Relaxed point defects in CaGaSnN3 (Cc)

Each is one defect in a periodic cell, named by the atoms that it adds and removes. Nearby atoms may have rearranged, and its site needn't be the most stable one. Unless it was free, the lattice is the bulk crystal's, which may come from another functional.

Ga in place of one N atom (Ca12Ga13N35Sn12, charge +2), relaxed in r2SCAN:
72
Lattice="10.5965 0 0.0447 0.011 0 -10.8113 5.3038 9.141 -5.3833" pbc="T T T"
N 7.293 8.282 -14.122
N 13.783 8.255 -13.949
N 10.629 7.789 -13.706
Sn 8.77 7.019 -13.425
Ga 12.385 7.023 -13.366
Ca 5.285 7.208 -13.425
Ca 10.659 4.217 -13.252
N 12.615 6.843 -11.452
N 7.269 3.822 -11.446
N 8.402 7.031 -11.373
N 3.209 3.888 -11.347
N 8.554 0.913 -11.185
N 5.446 1.179 -11.204
N 5.283 7.389 -10.978
Ca 10.665 2.018 -10.775
N 10.607 4.433 -10.817
Ca 5.295 5.009 -10.771
Ca 10.589 7.887 -10.819
Sn 3.623 1.935 -10.743
Sn 8.638 5.08 -10.651
Ga 6.987 8.193 -10.676
Ga 7.068 2.062 -10.621
Ga 12.459 5.124 -10.628
Sn 13.986 8.102 -10.641
N 12.862 5.408 -8.765
N 7.246 8.455 -8.754
N 7.339 2.262 -8.722
N 3.6 2.018 -8.65
N 8.321 5.294 -8.621
N 13.8 8.32 -8.563
N 10.625 7.594 -8.378
N 5.354 4.83 -8.325
Ca 10.613 4.991 -8.345
Ca 5.278 7.17 -8.133
Ga 2.326 0.8 -7.985
Sn 3.532 4.027 -7.998
Ca 5.609 0.962 -7.945
Sn 8.915 1.135 -7.943
Ga 7.027 3.991 -7.948
Ga 12.476 7.1 -7.881
Sn 8.643 7.217 -7.929
Ga 11.387 2.67 -7.296
N 1.839 0.943 -6.095
N 7.244 3.788 -6.015
N 12.597 6.848 -5.97
N 8.417 0.898 -5.899
N 3.265 3.919 -5.931
N 8.525 6.938 -5.867
N 10.709 4.05 -5.84
N 5.339 7.374 -5.669
N 5.295 1.132 -5.524
Ca 5.342 5.038 -5.402
Sn 8.786 4.911 -5.333
Ga 12.402 5.047 -5.253
Ca 10.634 8.012 -5.332
Sn 3.465 1.989 -5.232
Ga 7.013 2.042 -5.212
Ga 7.044 8.134 -5.242
Sn 14.069 8.078 -5.176
Ca 10.416 1.752 -4.889
N 7.275 2.225 -3.299
N 8.561 5.064 -3.256
N 12.568 5.242 -3.333
N 3.205 2.11 -3.186
N 5.342 4.868 -2.936
Ca 5.338 0.939 -2.801
N 10.611 1.875 -2.592
Ga 7.024 3.982 -2.558
Sn 3.489 4.078 -2.596
Ga 1.756 1.01 -2.456
Sn 8.703 1.08 -2.397
N 2.035 0.774 -0.55

Ga in place of one N atom (Ca12Ga13N35Sn12, charge +4), loosely relaxed in r2SCAN:
72
Lattice="10.5965 0 0.0447 0.011 0 -10.8113 5.3038 9.141 -5.3833" pbc="T T T"
N 7.14 8.314 -14.086
N 13.626 8.38 -14.008
Ca 5.137 7.139 -13.525
N 10.341 8.169 -13.539
Sn 8.573 7 -13.385
Ga 12.253 7.178 -13.256
N 7.329 3.912 -11.517
N 12.536 6.903 -11.375
N 3.158 3.954 -11.259
N 8.507 7.032 -11.307
Ca 10.564 1.942 -11.055
N 5.32 7.371 -11.092
N 10.616 4.288 -10.897
N 5.427 1.383 -10.794
Ca 5.316 4.967 -10.839
Ga 7.245 2.193 -10.743
Sn 3.458 2.004 -10.599
Sn 8.749 5.078 -10.626
Ga 12.33 5.13 -10.563
Ca 10.643 8.02 -10.58
Ga 7.028 8.112 -10.625
Sn 14.046 8.082 -10.646
N 7.861 2.478 -8.864
N 7.226 8.377 -8.719
N 8.488 5.323 -8.578
N 12.56 5.274 -8.635
N 13.781 8.175 -8.596
N 3.136 1.978 -8.496
Ca 5.951 1.329 -8.431
N 5.336 4.664 -8.412
N 10.612 7.984 -8.195
Ca 10.535 4.19 -8.139
Ca 5.288 7.106 -8.096
Ga 1.443 0.917 -8.01
Ga 7.13 4.092 -7.952
Sn 9.047 1.069 -7.932
Sn 3.444 4.065 -7.931
Ga 12.309 7.065 -7.87
Sn 8.726 7.243 -7.894
Ga 3.857 0.449 -7.215
N 2.182 0.728 -6.144
N 7.232 3.83 -6.049
N 8.537 0.945 -5.904
N 5.169 1.28 -5.896
N 3.173 4.05 -5.865
N 12.466 6.929 -5.946
N 8.451 7.003 -5.838
N 10.62 4.218 -5.67
N 5.253 7.377 -5.629
Ga 7.018 2.066 -5.326
Ca 5.316 5.037 -5.35
Sn 8.752 5 -5.331
Ca 10.529 8.108 -5.315
Sn 13.97 8.114 -5.257
Ca 10.672 1.92 -5.17
Ga 12.266 5.167 -5.206
Ga 6.974 8.156 -5.227
Sn 3.435 2.173 -5.134
N 7.159 2.196 -3.397
N 8.459 5.105 -3.273
N 12.448 5.416 -3.259
N 3.141 2.184 -3.129
N 5.246 4.806 -2.913
N 10.586 1.809 -2.786
Sn 8.677 1.008 -2.649
Ga 6.982 3.984 -2.609
Ca 10.546 4.169 -2.592
Ga 1.721 0.953 -2.513
Ca 5.273 1.169 -2.453
Sn 3.34 4.182 -2.511
N 2.013 0.782 -0.588
N 8.461 0.892 -0.605

Ga in place of one N atom (Ca12Ga13N35Sn12, charge +6), loosely relaxed in r2SCAN:
72
Lattice="10.5965 0 0.0447 0.011 0 -10.8113 5.3038 9.141 -5.3833" pbc="T T T"
N 7.369 8.41 -14.186
N 13.751 8.37 -13.954
N 5.349 4.955 -13.666
N 8.609 5.117 -13.73
N 10.688 7.779 -13.712
Ca 5.34 7.413 -13.547
Sn 8.782 7.231 -13.375
Ga 12.44 7.063 -13.302
N 3.202 3.95 -11.412
N 12.663 6.924 -11.385
Sn 8.885 5.043 -11.348
Ca 5.208 5.196 -11.259
N 8.578 7.051 -11.297
N 8.648 1.046 -11.204
N 5.399 7.457 -11.094
N 5.424 1.187 -10.873
N 7.188 3.976 -10.9
N 10.678 4.282 -10.926
Ca 10.691 8.125 -10.863
Ca 10.804 1.915 -10.701
Sn 3.537 2.041 -10.696
Ga 7.106 2.013 -10.744
Ga 12.42 5.166 -10.655
Ga 7.111 8.184 -10.662
Sn 14.134 8.12 -10.588
Ga 6.876 4.123 -9.085
N 12.682 5.331 -8.733
N 7.28 8.311 -8.728
N 3.287 2.152 -8.648
N 13.868 8.265 -8.532
N 7.341 2.446 -8.382
N 10.696 7.812 -8.38
Ca 5.355 0.928 -8.334
N 10.72 1.84 -8.224
Ca 10.677 4.191 -8.155
Ga 1.854 1.001 -7.958
Sn 3.446 4.075 -7.981
Ca 5.339 7.18 -8.026
N 5.519 4.663 -7.903
Ga 12.466 7.076 -7.913
Sn 8.821 7.363 -7.895
Sn 8.852 1.116 -7.846
Ga 6.314 3.16 -6.826
N 2.178 0.765 -6.069
N 12.67 6.936 -6.005
N 5.533 1.572 -5.924
N 3.232 3.982 -5.941
N 8.479 6.935 -5.909
N 8.624 0.957 -5.781
N 10.687 4.349 -5.654
N 5.336 7.534 -5.616
Ca 10.787 1.951 -5.403
Sn 3.57 2.033 -5.33
N 7.194 3.868 -5.283
Ga 12.411 5.177 -5.251
Ca 5.16 5.274 -5.269
Ca 10.669 7.907 -5.301
Ga 7.084 8.225 -5.271
Sn 8.868 5.04 -5.158
Sn 14.05 8.204 -5.186
Ga 7.238 1.884 -4.893
N 12.71 5.351 -3.352
N 3.339 2.079 -3.277
Ga 6.957 4.03 -3.084
N 7.254 2.134 -3.006
N 10.737 1.795 -2.941
Sn 3.487 4.05 -2.666
Ca 10.834 4.103 -2.731
Ga 1.83 0.99 -2.592
Ca 5.322 1.019 -2.457
Sn 8.914 1.046 -2.464
N 2.176 0.769 -0.712

Ga in place of one N atom (Ca12Ga13N35Sn12, charge -2), loosely relaxed in r2SCAN:
72
Lattice="10.5965 0 0.0447 0.011 0 -10.8113 5.3038 9.141 -5.3833" pbc="T T T"
N 7.323 8.355 -14.103
N 13.882 8.177 -13.933
N 10.689 7.874 -13.785
Sn 8.82 7.09 -13.484
Ca 5.403 7.189 -13.416
Ga 12.374 7.088 -13.294
N 7.464 3.762 -11.507
N 10.818 4.326 -11.387
N 12.582 6.944 -11.36
N 8.536 6.989 -11.424
N 8.453 0.849 -11.235
N 3.325 4.066 -11.237
N 5.291 1.379 -11.032
N 5.405 7.356 -10.979
Ca 10.553 2.047 -10.83
Ca 5.542 4.971 -10.786
Sn 8.974 5.001 -10.75
Ga 7.161 8.168 -10.653
Sn 3.427 2.081 -10.642
Ga 7.045 2.088 -10.602
Ga 12.36 5.148 -10.648
Ca 10.594 8.015 -10.623
Sn 14.1 8.06 -10.596
N 7.103 2.069 -8.655
N 12.529 5.344 -8.712
N 7.42 8.513 -8.747
N 3.089 2.201 -8.591
N 13.936 8.149 -8.524
N 10.59 1.661 -8.39
N 5.29 4.812 -8.379
Ga 8.779 4.98 -8.329
Ca 5.536 7.149 -8.108
N 10.808 8.166 -8.146
Ga 1.716 0.932 -7.954
Ca 5.154 1.017 -8.023
Sn 3.454 4.175 -8.01
Sn 8.711 1.024 -7.946
Ga 12.39 7.094 -7.894
Sn 8.908 7.343 -7.876
Ga 6.86 3.85 -7.832
Ca 11.09 3.815 -7.698
N 1.948 0.826 -6.028
N 12.646 6.85 -5.972
N 8.473 0.879 -5.873
N 7.108 3.783 -5.871
N 3.201 3.975 -5.944
N 8.63 7.162 -5.756
N 5.407 7.371 -5.654
N 5.257 1.209 -5.582
Sn 8.791 5.024 -5.501
N 10.719 4.149 -5.37
Ca 10.748 8.172 -5.406
Sn 3.41 2.031 -5.255
Ca 5.282 5.036 -5.289
Ca 10.554 1.802 -5.183
Ga 6.998 2.008 -5.193
Ga 12.393 5.128 -5.152
Sn 14.119 8.048 -5.187
Ga 7.097 8.232 -5.209
N 8.495 5.167 -3.368
N 7.296 2.183 -3.296
N 12.665 5.356 -3.264
N 3.124 2.255 -3.202
Ca 10.624 4.136 -2.87
N 5.387 4.826 -2.857
N 10.565 1.749 -2.807
Ca 5.26 1.275 -2.64
Ga 7.145 3.989 -2.596
Ga 1.731 1.046 -2.519
Sn 8.709 0.973 -2.479
Sn 3.482 4.167 -2.489
N 1.951 0.879 -0.596

Ga in place of one N atom (Ca12Ga13N35Sn12, charge +3, atomic moments summing to 0.7 μB), loosely relaxed in r2SCAN:
72
Lattice="10.5965 0 0.0447 0.011 0 -10.8113 5.3038 9.141 -5.3833" pbc="T T T"
N 7.178 8.398 -14.073
N 13.439 8.431 -14.025
Ca 5.118 7.274 -13.549
N 10.308 8.088 -13.51
Sn 8.52 6.995 -13.365
Ga 12.215 7.124 -13.248
N 7.274 3.924 -11.502
N 12.545 6.867 -11.368
N 8.455 6.992 -11.288
N 3.213 3.948 -11.232
N 5.301 7.467 -11.114
Ca 10.61 1.906 -10.968
N 5.464 1.271 -10.898
N 10.614 4.27 -10.933
Ga 7.203 2.194 -10.751
Ca 5.324 5.086 -10.815
Sn 3.553 1.985 -10.607
Sn 8.738 5.037 -10.615
Ga 12.338 5.092 -10.558
Ca 10.613 7.949 -10.59
Sn 14.01 8.11 -10.643
Ga 7.026 8.152 -10.641
N 7.737 2.476 -8.864
N 7.255 8.398 -8.733
N 12.571 5.231 -8.632
N 8.509 5.261 -8.563
N 13.745 8.193 -8.589
Ca 6.031 1.065 -8.485
N 3.463 1.974 -8.484
N 5.352 4.868 -8.359
N 10.6 7.904 -8.2
Ga 1.557 1.126 -8.118
Ca 10.568 4.115 -8.106
Ga 7.075 4.079 -7.96
Ca 5.277 7.234 -8.04
Sn 9.018 1.096 -7.943
Sn 3.521 4.074 -7.941
Ga 12.316 7.024 -7.876
Sn 8.701 7.192 -7.915
Ga 3.898 0.451 -7.208
N 2.215 0.764 -6.164
N 7.185 3.825 -6.042
N 12.481 6.904 -5.955
N 8.469 0.95 -5.896
N 3.205 4.054 -5.872
N 8.393 6.968 -5.861
N 5.171 1.212 -5.833
N 10.609 4.205 -5.638
N 5.227 7.464 -5.549
Ca 5.318 5.111 -5.356
Ca 10.495 8.02 -5.367
Ga 6.974 2.057 -5.316
Sn 8.723 4.971 -5.324
Ca 10.666 1.864 -5.236
Ga 12.28 5.143 -5.2
Ga 6.991 8.192 -5.201
Sn 13.915 8.159 -5.238
Sn 3.445 2.174 -5.133
N 7.137 2.216 -3.377
N 8.438 5.099 -3.265
N 12.443 5.373 -3.247
N 3.169 2.205 -3.123
N 5.247 4.905 -2.909
N 10.598 1.777 -2.829
Sn 8.671 1.035 -2.643
Ga 6.945 4.003 -2.597
Ca 10.534 4.13 -2.617
Ga 1.751 0.974 -2.516
Ca 5.268 1.094 -2.512
Sn 3.372 4.195 -2.493
N 2.073 0.79 -0.599
N 8.481 0.937 -0.597

Ga in place of one N atom (Ca12Ga13N35Sn12, charge +5, atomic moments summing to 0.6 μB), loosely relaxed in r2SCAN:
72
Lattice="10.5965 0 0.0447 0.011 0 -10.8113 5.3038 9.141 -5.3833" pbc="T T T"
N 7.353 8.407 -14.188
N 13.748 8.372 -13.941
N 10.682 7.754 -13.809
N 5.371 4.964 -13.653
N 8.612 5.097 -13.74
Ca 5.33 7.402 -13.52
Sn 8.785 7.227 -13.406
Ga 12.418 7.068 -13.313
N 3.232 3.964 -11.398
Sn 8.915 5.044 -11.368
N 12.621 6.943 -11.386
N 8.592 7.06 -11.331
N 8.6 1.072 -11.181
Ca 5.264 5.155 -11.182
N 5.391 7.441 -11.062
N 10.714 4.269 -10.99
N 5.434 1.225 -10.859
N 7.248 4.03 -10.803
Ca 10.663 8.134 -10.802
Ca 10.788 1.902 -10.728
Sn 3.542 2.052 -10.678
Ga 12.425 5.167 -10.671
Ga 7.103 2.1 -10.588
Sn 14.116 8.114 -10.59
Ga 7.119 8.182 -10.649
Ga 7.201 4.378 -8.928
N 12.691 5.323 -8.744
N 7.33 8.294 -8.722
N 3.292 2.156 -8.629
N 13.827 8.27 -8.535
Ca 5.359 0.9 -8.354
N 7.352 2.471 -8.422
N 10.638 7.758 -8.321
N 10.717 1.834 -8.236
Ca 10.692 4.183 -8.148
Ga 1.848 1.002 -7.958
Sn 3.487 4.096 -7.992
Sn 8.75 7.048 -7.992
Ca 5.331 7.224 -8.046
N 5.544 4.702 -7.912
Ga 12.433 7.064 -7.921
Sn 8.844 1.127 -7.848
Ga 6.286 3.167 -6.891
N 2.163 0.77 -6.063
N 5.517 1.571 -5.963
N 12.658 6.94 -6.005
N 3.246 4.001 -5.946
N 8.447 6.916 -5.913
N 8.619 0.954 -5.785
N 10.691 4.331 -5.628
N 5.317 7.57 -5.63
Ca 10.772 1.931 -5.384
Ca 10.614 7.915 -5.405
Sn 3.562 2.048 -5.34
N 7.185 3.854 -5.316
Ca 5.183 5.303 -5.294
Ga 7.088 8.22 -5.285
Sn 8.86 5.035 -5.163
Ga 12.415 5.184 -5.245
Sn 14.025 8.223 -5.18
Ga 7.214 1.887 -4.927
N 3.329 2.093 -3.284
N 12.724 5.349 -3.343
Ga 6.956 4.011 -3.1
N 7.204 2.111 -3.038
N 10.721 1.752 -2.913
Ca 10.85 4.075 -2.754
Sn 3.512 4.062 -2.651
Ga 1.847 0.948 -2.589
Ca 5.274 0.972 -2.432
Sn 8.863 1.051 -2.443
N 2.183 0.78 -0.701

Ga in place of one N atom (Ca12Ga13N35Sn12, charge -1, atomic moments summing to 0.6 μB), loosely relaxed in r2SCAN:
72
Lattice="10.5965 0 0.0447 0.011 0 -10.8113 5.3038 9.141 -5.3833" pbc="T T T"
N 7.33 8.373 -14.11
N 13.892 8.157 -13.934
N 10.694 7.868 -13.779
Sn 8.82 7.113 -13.474
Ca 5.415 7.182 -13.42
Ga 12.38 7.077 -13.296
N 7.423 3.764 -11.501
N 12.59 6.94 -11.365
N 8.538 7.019 -11.421
N 3.304 4.051 -11.25
N 10.791 4.332 -11.344
N 8.46 0.857 -11.233
N 5.288 1.366 -11.013
N 5.407 7.348 -10.976
Ca 10.56 2.036 -10.827
Ca 5.501 4.966 -10.807
Sn 8.928 5.022 -10.807
Ca 10.611 8.035 -10.652
Ga 7.151 8.176 -10.65
Sn 3.421 2.072 -10.645
Ga 7.042 2.081 -10.601
Ga 12.363 5.152 -10.65
Sn 14.106 8.059 -10.597
N 7.121 2.042 -8.651
N 12.575 5.349 -8.714
N 7.42 8.475 -8.735
N 3.084 2.223 -8.594
N 13.939 8.161 -8.526
N 10.589 1.678 -8.384
N 5.381 4.803 -8.357
Ga 8.747 4.991 -8.374
N 10.825 8.16 -8.168
Ca 5.507 7.175 -8.099
Ca 5.146 1.007 -8.049
Sn 3.504 4.183 -8.018
Ga 1.715 0.941 -7.949
Sn 8.725 0.994 -7.94
Ga 12.413 7.1 -7.893
Sn 8.942 7.359 -7.868
Ga 6.883 3.749 -7.77
Ca 11.115 3.822 -7.723
N 1.942 0.834 -6.024
N 3.175 3.978 -5.966
N 12.651 6.861 -5.973
N 8.479 0.876 -5.87
N 7.126 3.787 -5.839
N 8.627 7.151 -5.761
N 5.267 1.23 -5.615
N 5.41 7.361 -5.648
N 10.673 4.2 -5.415
Sn 8.754 5.05 -5.421
Ca 10.755 8.164 -5.387
Sn 3.416 2.033 -5.268
Ca 5.263 5.031 -5.284
Ca 10.547 1.831 -5.196
Ga 7.007 1.995 -5.178
Ga 12.378 5.142 -5.163
Sn 14.125 8.053 -5.187
Ga 7.094 8.234 -5.213
N 7.296 2.181 -3.287
N 8.48 5.176 -3.316
N 12.643 5.34 -3.271
N 3.129 2.238 -3.216
Ca 10.617 4.139 -2.851
N 5.368 4.821 -2.862
N 10.578 1.755 -2.819
Ca 5.261 1.272 -2.625
Ga 7.114 3.982 -2.589
Ga 1.737 1.032 -2.529
Sn 8.722 0.981 -2.478
Sn 3.467 4.152 -2.502
N 1.956 0.868 -0.607

Ga in place of one Ca atom (Ca11Ga13N36Sn12, charge +1), loosely relaxed in r2SCAN:
72
Lattice="10.5965 0 0.0447 0.011 0 -10.8113 5.3038 9.141 -5.3833" pbc="T T T"
N 7.333 8.322 -14.123
N 13.836 8.201 -13.98
N 10.672 7.883 -13.677
Ca 5.36 7.157 -13.478
Ga 12.381 7.037 -13.312
Sn 8.803 7.121 -13.344
N 7.307 3.83 -11.426
N 12.59 6.832 -11.373
N 1.71 0.963 -11.338
N 3.262 3.951 -11.326
N 8.56 6.956 -11.269
N 8.825 1.062 -11.204
N 5.365 1.237 -11.046
N 5.363 7.343 -11.016
N 10.675 4.005 -10.892
Ca 5.355 4.991 -10.77
Ca 10.651 8.068 -10.772
Sn 3.457 1.998 -10.689
Ga 10.643 1.969 -10.556
Ga 7.11 2.09 -10.636
Sn 8.791 4.972 -10.638
Ga 12.409 5.05 -10.594
Sn 14.075 8.07 -10.616
Ga 7.08 8.165 -10.618
N 7.314 2.24 -8.717
N 12.621 5.286 -8.681
N 7.32 8.365 -8.684
N 3.226 2.127 -8.628
N 8.542 5.162 -8.586
N 10.663 1.708 -8.542
N 13.832 8.241 -8.54
N 5.37 4.805 -8.309
N 10.669 7.86 -8.324
Ca 5.336 1.098 -8.069
Ca 10.656 4.11 -8.095
Ca 5.352 7.164 -8.082
Ga 1.804 0.94 -7.994
Sn 8.769 1.016 -7.983
Sn 3.491 4.08 -7.954
Sn 8.795 7.138 -7.96
Ga 7.091 3.999 -7.918
Ga 12.381 7.059 -7.906
N 1.993 0.782 -6.061
N 7.346 3.836 -5.997
N 12.637 6.936 -5.976
N 8.537 0.895 -5.921
N 3.209 3.952 -5.893
N 8.503 7.07 -5.893
N 10.66 4.357 -5.671
N 5.354 1.287 -5.602
N 5.368 7.312 -5.632
Ca 10.629 1.985 -5.385
Ca 5.349 4.964 -5.39
Sn 8.792 5.08 -5.251
Ca 10.644 8.027 -5.33
Sn 3.459 1.987 -5.25
Ga 7.097 2.075 -5.222
Ga 12.373 5.148 -5.207
Sn 14.139 8.114 -5.226
Ga 7.019 8.196 -5.225
N 7.337 2.226 -3.287
N 12.582 5.273 -3.272
N 3.208 2.107 -3.17
N 8.559 5.156 -3.175
N 10.658 1.773 -3.067
N 5.368 4.81 -2.939
Ca 5.352 1.077 -2.708
Sn 3.491 4.087 -2.582
Ca 10.653 4.063 -2.602
Ga 1.708 0.994 -2.542
Sn 8.844 1.067 -2.532
Ga 7.084 3.998 -2.543

Sn in place of one N atom (Ca12Ga12N35Sn13, charge +1), loosely relaxed in r2SCAN:
72
Lattice="10.5965 0 0.0447 0.011 0 -10.8113 5.3038 9.141 -5.3833" pbc="T T T"
N 7.4 8.273 -14.121
N 13.744 8.244 -13.946
N 10.654 7.753 -13.72
Ca 5.331 7.218 -13.528
Sn 8.804 7.041 -13.294
Ga 12.369 7.017 -13.275
N 7.298 3.816 -11.37
N 12.564 6.812 -11.352
N 3.273 3.922 -11.273
N 5.383 1.194 -11.171
Ca 10.664 1.643 -11.208
N 8.543 6.911 -11.233
N 5.34 7.358 -11.097
Sn 3.574 1.957 -10.677
N 10.697 3.994 -10.733
Ca 5.367 5.029 -10.717
Ca 10.622 7.957 -10.681
Ga 7.057 8.146 -10.716
Sn 14.06 8.085 -10.721
Ga 7.012 2.049 -10.645
Sn 8.801 4.923 -10.539
Ga 12.413 5.04 -10.537
N 7.261 8.388 -8.8
N 7.118 2.263 -8.718
N 12.721 5.358 -8.672
N 13.832 8.288 -8.656
N 3.557 2.097 -8.594
Sn 10.879 2.71 -8.514
N 8.494 5.201 -8.526
N 5.369 4.941 -8.242
N 10.632 7.72 -8.246
Ga 2.089 0.909 -8.053
Ca 5.298 7.259 -8.072
Ca 5.433 0.931 -7.954
Sn 8.687 1.127 -8.026
Sn 3.536 4.085 -7.962
Sn 8.644 7.192 -7.968
Ga 7.041 4.019 -7.912
Ga 12.51 7.146 -7.942
Ca 10.691 5.223 -7.432
N 1.992 0.792 -6.101
N 7.249 3.812 -5.981
N 12.587 6.834 -6.001
N 8.494 0.919 -5.928
N 3.236 3.947 -5.901
N 8.505 6.913 -5.901
N 5.332 7.451 -5.604
N 5.335 1.155 -5.537
Ca 5.322 5.055 -5.406
Sn 3.482 1.985 -5.294
Ca 10.617 1.986 -5.314
Ca 10.596 8.026 -5.344
Ga 7.03 2.053 -5.231
N 10.643 4.338 -5.248
Ga 7.115 8.139 -5.222
Sn 14.011 8.091 -5.188
Sn 8.688 4.975 -5.131
Ga 12.447 5.099 -5.088
N 7.251 2.257 -3.314
N 3.224 2.144 -3.239
N 12.687 5.28 -3.21
N 8.498 5.102 -3.091
N 5.372 4.855 -2.928
N 10.644 1.762 -2.835
Ca 5.311 1.011 -2.736
Ca 10.672 4.152 -2.695
Ga 1.834 0.974 -2.604
Sn 8.705 1.071 -2.584
Ga 7.029 3.992 -2.471
Sn 3.545 4.07 -2.519
N 2.162 0.699 -0.698
N 8.431 0.868 -0.528

Sn in place of one N atom (Ca12Ga12N35Sn13, charge +3), loosely relaxed in r2SCAN:
72
Lattice="10.5965 0 0.0447 0.011 0 -10.8113 5.3038 9.141 -5.3833" pbc="T T T"
N 7.32 8.217 -14.131
N 13.805 8.257 -13.942
N 10.63 7.804 -13.695
Sn 8.798 6.964 -13.422
Ga 12.387 7.035 -13.357
Ca 5.296 7.184 -13.434
Ca 10.681 4.218 -13.256
N 7.28 3.819 -11.445
N 12.611 6.846 -11.449
N 8.404 7.031 -11.376
N 3.198 3.886 -11.346
N 8.56 0.913 -11.166
N 5.447 1.187 -11.173
N 5.278 7.388 -10.998
Ca 10.668 2.032 -10.822
N 10.61 4.451 -10.813
Ca 5.299 5.003 -10.791
Ca 10.59 7.908 -10.829
Sn 3.615 1.938 -10.746
Ga 6.974 8.167 -10.685
Ga 7.077 2.067 -10.62
Sn 8.639 5.078 -10.644
Ga 12.46 5.129 -10.628
Sn 13.984 8.077 -10.616
N 12.884 5.44 -8.77
N 7.238 8.475 -8.778
N 7.37 2.276 -8.721
N 3.57 2.025 -8.648
N 8.327 5.314 -8.615
N 13.835 8.325 -8.544
N 5.375 4.819 -8.351
Ca 10.623 5.126 -8.371
N 10.632 7.629 -8.374
Ca 5.292 7.157 -8.119
Ga 2.482 0.666 -7.981
Ca 5.612 0.99 -7.973
Sn 3.551 4.056 -8.008
Sn 8.838 1.091 -7.886
Ga 7.044 4.003 -7.944
Ga 12.497 7.133 -7.871
Sn 8.638 7.246 -7.937
Sn 11.297 2.598 -7.386
N 1.828 0.968 -6.155
N 7.239 3.777 -6.015
N 3.246 3.928 -5.951
N 12.592 6.861 -5.964
N 8.393 0.877 -5.857
N 8.529 6.931 -5.881
N 10.698 4.034 -5.793
N 5.342 7.359 -5.652
N 5.276 1.147 -5.55
Ca 5.338 5.026 -5.385
Sn 8.772 4.907 -5.339
Ga 12.407 5.064 -5.251
Ca 10.627 8.018 -5.33
Ga 7.053 8.116 -5.25
Sn 3.464 2.013 -5.235
Ga 6.993 2.039 -5.198
Sn 14.076 8.079 -5.177
Ca 10.396 1.706 -4.818
N 7.256 2.212 -3.289
N 8.576 5.026 -3.262
N 12.581 5.266 -3.338
N 3.179 2.124 -3.198
N 5.345 4.853 -2.929
Ca 5.316 0.957 -2.779
N 10.603 1.88 -2.552
Ga 7.027 3.97 -2.554
Sn 3.485 4.086 -2.592
Ga 1.752 1.014 -2.452
Sn 8.688 1.084 -2.377
N 2.042 0.759 -0.552

Sn in place of one N atom (Ca12Ga12N35Sn13, charge +5), loosely relaxed in r2SCAN:
72
Lattice="10.5965 0 0.0447 0.011 0 -10.8113 5.3038 9.141 -5.3833" pbc="T T T"
N 7.316 8.409 -14.176
N 13.769 8.348 -13.947
N 10.688 7.759 -13.768
N 8.609 5.126 -13.734
N 5.379 4.931 -13.556
Ca 5.323 7.352 -13.471
Sn 8.772 7.255 -13.409
Ga 12.434 7.057 -13.307
N 3.214 3.938 -11.366
Sn 9.008 5.088 -11.414
N 12.639 6.936 -11.384
N 8.602 7.082 -11.324
N 8.605 1.023 -11.204
N 7.278 3.967 -11.091
N 10.758 4.257 -11.038
Ca 5.197 5.136 -11.045
N 5.384 7.426 -11.032
N 5.401 1.198 -10.893
Ca 10.693 8.173 -10.835
Ca 10.761 1.924 -10.702
Sn 3.503 2.012 -10.689
Ga 12.427 5.169 -10.661
Ga 7.09 2.04 -10.638
Sn 14.111 8.132 -10.584
Ga 7.109 8.182 -10.635
Sn 7.469 4.499 -8.944
N 12.676 5.337 -8.74
N 7.293 8.296 -8.709
N 3.254 2.14 -8.638
N 7.32 2.401 -8.556
N 13.83 8.273 -8.534
Ca 5.313 0.891 -8.384
N 10.656 7.802 -8.352
N 10.685 1.861 -8.207
Ca 10.727 4.208 -8.056
N 5.498 4.663 -8.104
Sn 3.456 4.084 -8.014
Ca 5.308 7.196 -8.016
Ga 1.814 1.003 -7.949
Sn 8.821 1.107 -7.854
Ga 12.432 7.083 -7.919
Sn 8.783 7.193 -7.926
Ga 6.217 3.147 -7.016
N 2.138 0.773 -6.053
N 5.5 1.605 -5.99
N 3.268 4.011 -5.962
N 12.657 6.935 -6.01
N 8.482 6.939 -5.877
N 8.565 0.963 -5.791
N 7.227 3.859 -5.583
N 10.688 4.345 -5.56
N 5.329 7.469 -5.61
Ca 10.735 1.929 -5.398
Ca 10.648 7.903 -5.367
Sn 3.542 2.054 -5.344
Ga 7.066 8.206 -5.273
Ca 5.252 5.205 -5.177
Ga 12.44 5.187 -5.243
Sn 14.054 8.18 -5.185
Sn 8.819 5.028 -5.139
Ga 7.207 2.024 -4.946
N 3.328 2.09 -3.279
N 12.765 5.35 -3.343
N 10.713 1.759 -2.953
N 7.242 2.175 -3.047
Ca 10.865 4.071 -2.828
Ga 1.821 0.958 -2.595
Sn 3.512 4.048 -2.604
Ga 6.991 4.008 -2.568
Ca 5.31 1.001 -2.462
Sn 8.872 1.053 -2.461
N 2.112 0.774 -0.698
